Relaxed surfaces of GdY17Ga6O36 (Cm)

Miller indices refer to the conventional cell with roughly a = 15.5 Å, b = 8.9 Å, c = 12.4 Å, beta = 109.8°. A slab's termination, or an adsorbate's site, needn't be the most stable one. Unless it was free, the lattice is the bulk crystal's, which may come from another functional.

A (11-1) slab (12 Ga, 2 Gd, 72 O and 34 Y atoms, net moment 14 μB), relaxed in r2SCAN with the first 48 atoms held:
120
Lattice="8.9242 0 0 0.9005 12.9083 0 0 0 28.6764" pbc="T T F"
O 2.821 2.784 11.872
O 6.093 7.083 11.874
O 9.368 11.372 11.896
O 1.416 0.464 12.119
O 4.683 4.761 12.098
O 7.959 9.058 12.103
Y 0.672 2.573 12.273
Y 3.947 6.87 12.27
Y 7.219 11.168 12.275
O 1.7 7.254 12.85
O 7.35 2.95 12.851
O 4.975 11.555 12.851
Ga 6.402 1.385 13.005
Ga 0.748 5.693 12.999
Ga 4.026 9.99 13.004
O 4.64 1.522 13.607
O 7.912 5.826 13.601
O 2.267 10.123 13.607
Y 3.765 3.612 13.725
Y 7.04 7.91 13.73
Y 1.393 12.211 13.738
O 1.332 4.268 14.058
O 4.616 8.567 14.064
O 7.887 12.869 14.063
O 0.248 1.689 14.615
O 3.524 5.999 14.612
O 6.802 10.3 14.615
Y 7.903 3.862 14.945
Y 2.249 8.163 14.949
Y 5.524 12.458 14.948
O 5.661 4.165 15.055
O 8.928 8.448 15.074
O 3.281 12.747 15.08
Ga 1.775 1.501 15.674
Ga 5.055 5.818 15.67
Ga 8.33 10.109 15.676
O 3.014 2.843 15.811
O 6.312 7.145 15.827
O 9.586 11.439 15.83
Y 7.723 0.592 16.409
Y 2.065 4.906 16.406
Y 5.342 9.202 16.408
O 5.498 0.723 16.579
O 8.763 5.054 16.576
O 3.112 9.352 16.576
O 7.372 2.723 16.802
O 1.7 7.032 16.803
O 4.977 11.327 16.806
O 7.729 2.843 7.911
O 2.075 7.126 7.912
O 5.336 11.417 7.903
O 1.239 0.858 8.139
Y 3.3 0.347 8.186
Y 6.561 4.659 8.187
O 4.49 5.134 8.159
Y 0.911 8.942 8.185
O 7.768 9.437 8.161
Ga 0.47 2.453 8.647
Ga 7.002 11.041 8.645
Ga 3.738 6.74 8.657
O 8.17 12.41 8.942
O 1.661 3.797 8.969
O 4.932 8.084 8.974
O 4.291 1.689 9.463
O 7.562 5.991 9.462
O 1.925 10.268 9.453
Y 6.587 1.529 9.565
Y 0.938 5.817 9.565
Y 4.217 10.113 9.562
O 6.044 3.681 9.994
O 9.32 7.974 9.998
O 3.69 12.277 9.996
Y 3.764 3.888 10.1
Y 7.041 8.188 10.105
Gd 1.385 12.489 10.097
O 8.681 1.819 10.336
O 3.029 6.096 10.341
O 6.309 10.396 10.338
O 9.251 4.776 11.45
O 5.986 0.472 11.451
O 3.605 9.075 11.454
Y 3.592 0.659 11.624
Y 6.861 4.96 11.622
Y 1.214 9.251 11.626
Gd 5.097 2.902 17.061
Y 8.373 7.205 17.056
Y 2.727 11.503 17.061
O 1.014 0.851 17.23
O 4.278 5.189 17.225
O 7.56 9.461 17.228
O 1.568 3.804 18.337
O 4.839 8.115 18.34
O 8.117 12.412 18.344
Y 8.169 3.931 18.577
Y 2.515 8.231 18.573
Y 5.791 12.523 18.583
O 4.074 1.747 18.706
O 7.351 6.07 18.679
O 1.703 10.37 18.682
Y 1.85 1.713 19.119
Y 5.127 6.026 19.119
Y 8.405 10.322 19.115
O 5.902 3.851 19.237
O 9.179 8.149 19.215
O 3.527 12.445 19.217
O 8.63 1.867 19.709
O 2.98 6.17 19.709
O 6.259 10.472 19.711
Ga 7.65 0.359 20.027
Ga 2.002 4.662 20.021
Ga 5.274 8.967 20.024
O 5.903 0.656 20.527
Y 4.882 2.52 20.505
O 9.175 4.96 20.512
Y 8.158 6.827 20.486
O 3.525 9.261 20.52
Y 2.508 11.126 20.491
O 2.818 3.164 20.768
O 6.097 7.469 20.765
O 9.371 11.768 20.768

A (010) slab (18 Ga, 3 Gd, 108 O and 51 Y atoms, net moment 21 μB), relaxed in r2SCAN:
180
Lattice="12.3562 0 0 5.2511 14.5831 0 0 0 29.665" pbc="T T F"
Y 7.687 0.543 8.378
Y 3.633 1.55 8.402
Y 5.339 5.376 8.409
Y 13.63 6.405 8.407
Y 15.341 10.229 8.401
Y 11.262 11.267 8.393
O 12.171 13.148 8.845
O 5.657 0.956 8.911
O 7.931 2.547 8.931
O 1.905 2.589 8.948
O 4.552 3.416 8.906
O 3.299 5.805 8.906
O 5.583 7.38 8.947
O 11.903 7.452 8.95
O 14.55 8.272 8.908
O 13.296 10.669 8.897
O 15.625 12.23 8.92
O 9.535 12.306 8.945
O 9.06 0.291 10.035
O 3 0.321 10.074
O 6.694 5.127 10.088
O 12.99 5.183 10.081
O 4.34 9.977 10.08
O 10.63 10.048 10.078
Ga 9.14 2.141 10.337
Ga 1.484 1.397 10.36
Ga 11.476 6.264 10.363
Ga 6.779 6.985 10.363
Ga 9.111 11.121 10.359
Ga 4.441 11.836 10.353
Y 6.112 2.869 10.493
Y 2.761 4.243 10.496
Y 3.756 7.728 10.493
Y 12.757 9.104 10.492
Gd 13.755 12.596 10.469
Y 10.377 13.969 10.487
O 12.113 1.267 10.74
O 10.315 3.41 10.726
O 9.748 6.134 10.739
O 7.949 8.264 10.738
O 7.383 10.99 10.739
O 5.596 13.128 10.74
O 5.376 1.205 11.807
O 7.902 2.457 11.761
O 1.987 2.581 11.772
O 4.529 3.798 11.806
O 3.015 6.065 11.805
O 5.538 7.321 11.777
O 11.977 7.449 11.778
O 14.526 8.659 11.804
O 13.002 10.92 11.818
O 15.557 12.168 11.774
O 9.608 12.31 11.771
O 12.141 13.526 11.801
Y 12.028 3.159 12.093
Y 8.866 4.634 12.09
Y 9.661 8.028 12.098
Y 6.508 9.497 12.1
Y 7.304 12.884 12.104
Y 16.508 14.351 12.105
Y 7.148 0.738 13.114
Y 3.81 2.117 13.116
Y 4.782 5.594 13.116
Y 13.806 6.979 13.114
Y 14.777 10.455 13.118
Y 11.431 11.841 13.115
O 2.932 0 13.416
O 9.362 0.118 13.41
O 12.939 4.85 13.401
O 6.988 4.979 13.414
O 10.547 9.725 13.416
O 4.632 9.847 13.416
O 11.824 1.499 13.465
O 10.303 3.759 13.451
O 9.428 6.363 13.453
O 7.946 8.638 13.464
O 7.088 11.223 13.464
O 5.587 13.497 13.466
Y 0.986 0.567 14.832
O 5.221 0.914 14.832
Y 10.118 1.997 14.832
O 7.711 2.226 14.832
O 2.292 2.594 14.832
O 4.86 3.744 14.832
Ga 6.736 3.785 14.832
Ga 1.669 4.321 14.832
Gd 10.971 5.429 14.832
O 2.854 5.776 14.832
Y 7.737 6.869 14.832
O 5.343 7.088 14.832
O 12.3 7.48 14.832
Ga 4.377 8.65 14.832
O 14.859 8.613 14.832
Ga 11.653 9.196 14.832
Y 8.603 10.287 14.832
O 12.84 10.646 14.832
Y 5.386 11.726 14.832
O 15.334 11.953 14.832
O 9.911 12.321 14.832
O 12.481 13.474 14.832
Ga 14.356 13.508 14.832
Ga 9.284 14.047 14.832
O 2.932 0 16.249
O 11.824 1.499 16.2
O 10.303 3.759 16.214
O 9.428 6.363 16.212
O 7.946 8.638 16.201
O 10.547 9.725 16.249
O 4.632 9.847 16.249
O 7.088 11.223 16.201
O 5.587 13.497 16.199
O 9.362 0.118 16.255
O 12.939 4.85 16.264
O 6.988 4.979 16.251
Y 3.81 2.117 16.549
Y 4.782 5.594 16.549
Y 14.777 10.455 16.547
Y 11.431 11.841 16.55
Y 7.148 0.738 16.551
Y 13.806 6.979 16.551
Y 12.028 3.159 17.572
Y 8.866 4.634 17.575
Y 9.661 8.028 17.567
Y 6.508 9.497 17.565
Y 7.304 12.884 17.561
Y 16.508 14.351 17.56
O 13.002 10.92 17.847
O 5.376 1.205 17.858
O 7.902 2.457 17.904
O 1.987 2.581 17.893
O 4.529 3.798 17.859
O 3.015 6.065 17.86
O 5.538 7.321 17.888
O 11.977 7.449 17.887
O 14.526 8.659 17.86
O 15.557 12.168 17.891
O 9.608 12.31 17.894
O 12.141 13.526 17.864
O 12.113 1.267 18.925
O 10.315 3.41 18.939
O 9.748 6.134 18.926
O 7.949 8.264 18.927
O 7.383 10.99 18.926
O 5.596 13.128 18.925
Y 6.112 2.869 19.172
Y 2.761 4.243 19.169
Y 3.756 7.728 19.172
Y 12.757 9.104 19.173
Gd 13.755 12.596 19.196
Y 10.377 13.969 19.178
Ga 1.484 1.397 19.305
Ga 9.14 2.141 19.328
Ga 11.476 6.264 19.302
Ga 6.779 6.985 19.302
Ga 9.111 11.121 19.306
Ga 4.441 11.836 19.312
O 3 0.321 19.591
O 9.06 0.291 19.63
O 6.694 5.127 19.577
O 12.99 5.183 19.584
O 4.34 9.977 19.585
O 10.63 10.048 19.587
O 7.931 2.547 20.734
O 1.905 2.589 20.717
O 5.583 7.38 20.718
O 11.903 7.452 20.715
O 15.625 12.23 20.745
O 9.535 12.306 20.72
O 5.657 0.956 20.754
O 4.552 3.416 20.759
O 3.299 5.805 20.759
O 14.55 8.272 20.757
O 13.296 10.669 20.768
O 12.171 13.148 20.82
Y 7.687 0.543 21.287
Y 3.633 1.55 21.263
Y 5.339 5.376 21.256
Y 13.63 6.405 21.258
Y 15.341 10.229 21.264
Y 11.262 11.267 21.271

A (31-1) slab (18 Ga, 3 Gd, 108 O and 51 Y atoms, net moment 21 μB), relaxed in r2SCAN with the first 72 atoms held:
180
Lattice="12.9397 0 0 6.2653 13.8474 0 0 0 29.0911" pbc="T T F"
O 5.649 2.577 12.061
O 11.999 7.327 12.14
O 2.251 1.083 12.163
O 8.618 5.789 12.222
O 15.383 10.521 12.173
O 5.451 11.736 12.3
O 5.226 7.787 12.428
O 8.69 1.856 12.501
O 11.586 12.488 12.464
O 14.947 6.244 12.6
O 8.359 10.994 12.678
O 11.873 3.061 12.762
Ga 12.66 8.923 12.844
Y 6.4 9.654 12.835
Ga 2.951 4.674 12.949
Y 16.064 8.191 12.918
Y 9.51 3.957 13.149
Y 12.772 5.411 13.07
Y 9.782 7.515 13.109
Y 6.546 6.094 13.151
O 11.045 9.541 13.542
O 11.154 0.439 13.618
O 7.648 8.041 13.648
O 14.512 3.63 13.66
O 13.992 12.723 13.704
O 4.578 4.846 13.783
O 4.351 0.893 13.891
O 10.72 5.603 13.947
O 14.075 8.796 14.007
O 7.406 13.206 14.079
O 7.485 4.099 14.164
O 17.259 10.016 14.245
Ga 11.8 2.039 14.326
Y 5.516 2.761 14.316
Y 2.256 1.303 14.394
Ga 8.349 11.637 14.428
Gd 8.906 0.626 14.59
Y 14.896 10.903 14.635
Y 18.171 12.366 14.553
Y 11.924 13.048 14.631
O 10.193 2.671 15.031
O 6.748 1.148 15.143
O 3.574 7.394 15.111
O 6.968 10.594 15.135
O 13.134 5.856 15.187
O 9.973 11.805 15.266
O 9.751 7.853 15.372
O 16.118 12.54 15.438
O 13.211 1.909 15.491
O 6.531 6.316 15.567
O 12.874 11.057 15.649
O 3.453 3.127 15.733
Ga 4.238 8.993 15.805
Y 10.917 9.718 15.798
Ga 7.472 4.741 15.917
Y 7.656 8.262 15.875
Y 4.348 5.474 16.034
Y 14.025 4.021 16.115
Y 11.062 6.165 16.111
Y 14.297 7.579 16.079
O 15.562 9.603 16.511
O 2.707 0.506 16.59
O 6.091 3.699 16.623
O 12.164 8.109 16.614
O 9.098 4.914 16.75
O 18.531 12.815 16.672
O 8.874 0.966 16.878
O 15.234 5.666 16.915
O 5.663 8.882 16.951
O 12.006 4.173 17.128
O 11.921 13.27 17.051
O 8.847 10.087 17.212
O 2.185 0.148 7.709
O 8.333 0.713 7.864
O 17.892 12.662 7.851
O 11.12 3.74 8.114
O 11.418 12.937 8.1
O 8.043 10.221 8.404
Ga 2.772 1.618 8.521
Y 6.35 0.88 8.585
Y 9.471 2.545 8.607
Y 9.17 12.114 8.658
Y 15.935 12.954 8.735
Y 12.855 0.51 8.756
Y 5.922 10.949 8.839
Ga 12.228 11.479 8.75
O 4.445 2.056 8.983
O 13.97 11.574 9.138
O 1.307 2.366 9.167
O 10.96 10.34 9.226
O 10.694 0.984 9.287
O 3.964 5.723 9.314
O 7.492 7.244 9.256
O 13.621 7.815 9.402
O 7.324 2.959 9.649
O 10.486 6.217 9.642
O 7.073 12.524 9.587
Ga 11.4 4.597 9.697
Ga 8.096 8.909 9.731
O 16.74 10.829 9.681
Y 11.539 8.05 10.009
Y 14.747 9.571 10.059
Y 4.872 3.962 10.227
Y 8.375 5.471 10.171
Y 14.929 6.103 10.215
Gd 5.302 7.359 10.205
O 6.436 9.468 10.51
O 9.958 3.597 10.628
O 6.644 0.369 10.67
O 12.993 4.777 10.66
O 16.042 7.991 10.687
O 9.542 12.694 10.691
O 9.521 8.776 10.948
O 12.777 0.842 10.952
O 6.225 5.476 10.97
O 15.842 13.085 11.054
O 2.925 4.002 11.202
O 12.801 9.997 11.302
Ga 7.274 2.051 11.352
Y 13.915 2.73 11.394
Y 10.715 1.217 11.546
Ga 16.786 11.516 11.464
Y 13.68 12.291 11.691
Y 4.402 0.536 11.764
Y 10.344 10.807 11.757
Y 7.426 13.015 11.757
Ga 3.394 2.082 17.291
Y 10.03 2.829 17.354
Ga 12.891 11.717 17.426
Y 6.779 1.425 17.468
Y 0.44 0.749 17.624
Y 9.72 12.394 17.603
Y 16.453 13.072 17.66
Y 6.438 10.958 17.776
O 1.766 2.707 17.931
O 8.224 7.422 17.981
O 11.433 10.694 17.961
O 11.277 1.206 18.073
O 4.756 5.894 18.084
O 14.492 11.882 18.252
O 14.233 7.841 18.351
O 7.649 12.737 18.436
O 4.747 1.958 18.479
O 11.064 6.355 18.594
O 7.956 3.191 18.72
O 17.383 11.13 18.654
Y 12.163 8.361 18.809
Ga 8.752 9.039 18.814
Ga 12.037 4.776 18.934
Y 8.858 5.453 18.99
Y 15.623 6.165 19.081
Gd 5.886 7.626 19.082
Y 15.444 9.693 19.069
O 10.614 3.698 19.446
Y 5.559 4.12 19.374
O 7.098 9.582 19.401
O 7.174 0.553 19.472
O 3.783 8.001 19.643
O 13.641 4.853 19.752
O 10.004 12.627 19.761
O 13.318 1.267 19.921
O 6.944 5.776 19.876
O 10.224 9.065 19.887
O 13.198 10.043 19.947
O 16.394 13.407 19.91
O 3.525 4.376 20.074
Y 1.924 2.96 20.157
Y 11.062 1.497 20.283
Ga 7.797 2.155 20.362
Y 11.299 10.975 20.406
Y 5.014 0.672 20.542
Ga 17.375 11.829 20.454
Y 14.321 12.542 20.464
Y 7.83 13.334 20.546
O 6.105 2.604 20.921
O 15.827 10.966 20.913
O 2.932 1.191 21.038
O 5.979 12.418 21.123
O 9.243 1.844 21.327
O 12.31 12.665 21.321

A (001) slab (6 Ga, 1 Gd, 36 O and 17 Y atoms, net moment 7 μB), relaxed in r2SCAN with the first 24 atoms held:
60
Lattice="8.8503 0 0 -4.4252 7.7498 0 0 0 27.0272" pbc="T T F"
O 3.007 1.188 11.557
O 5.844 1.188 11.557
O 0 1.573 11.584
Y 0 7.143 11.604
Y 4.425 2.908 11.946
O 3.031 4.896 11.863
O 5.819 4.896 11.863
Ga 4.425 6.126 12.006
O 0 4.778 12.083
Y 1.709 1.077 13.383
Y 7.142 1.077 13.383
O 4.425 7.219 13.481
O -1.392 7 13.586
O 1.392 7 13.586
O 2.994 2.818 13.731
O 5.856 2.818 13.731
Y -1.708 4.646 13.686
Y 1.708 4.646 13.686
O 0 2.822 14.138
Ga 0 7.097 14.825
O 2.993 4.975 15.436
O 5.857 4.975 15.436
Gd 4.425 3.158 15.484
O 0 5.339 15.455
O -1.404 5.089 7.723
O 1.404 5.089 7.723
Y 0 3.417 7.942
O 3.037 1.123 8.021
O 5.813 1.123 8.021
Y 0 6.81 8.107
O 0 1.285 8.391
Ga 4.425 2.157 8.366
O 4.425 3.642 9.369
Y -2.61 5.056 9.536
Y 2.61 5.056 9.536
Y 1.65 0.853 9.742
Y 7.2 0.853 9.742
O -1.403 3.258 9.812
O 1.403 3.258 9.812
O -1.383 6.794 9.874
O 1.383 6.794 9.874
O 4.425 6.716 10.181
Ga 0 3.308 11.022
O 1.411 0.913 15.799
O 7.439 0.913 15.799
Ga 0 2.148 15.905
O 4.425 0.802 15.978
Y 4.425 6.713 16.026
Y -1.622 4.913 17.184
Y 1.622 4.913 17.184
O 0 3.314 17.289
Y 2.801 0.482 17.607
Y 6.049 0.482 17.607
O 2.947 3.086 17.641
O 5.903 3.086 17.641
O -2.914 6.585 17.695
O 2.914 6.585 17.695
O 0 6.51 17.789
Ga 4.425 2.86 18.615
O 4.425 1.176 19.153
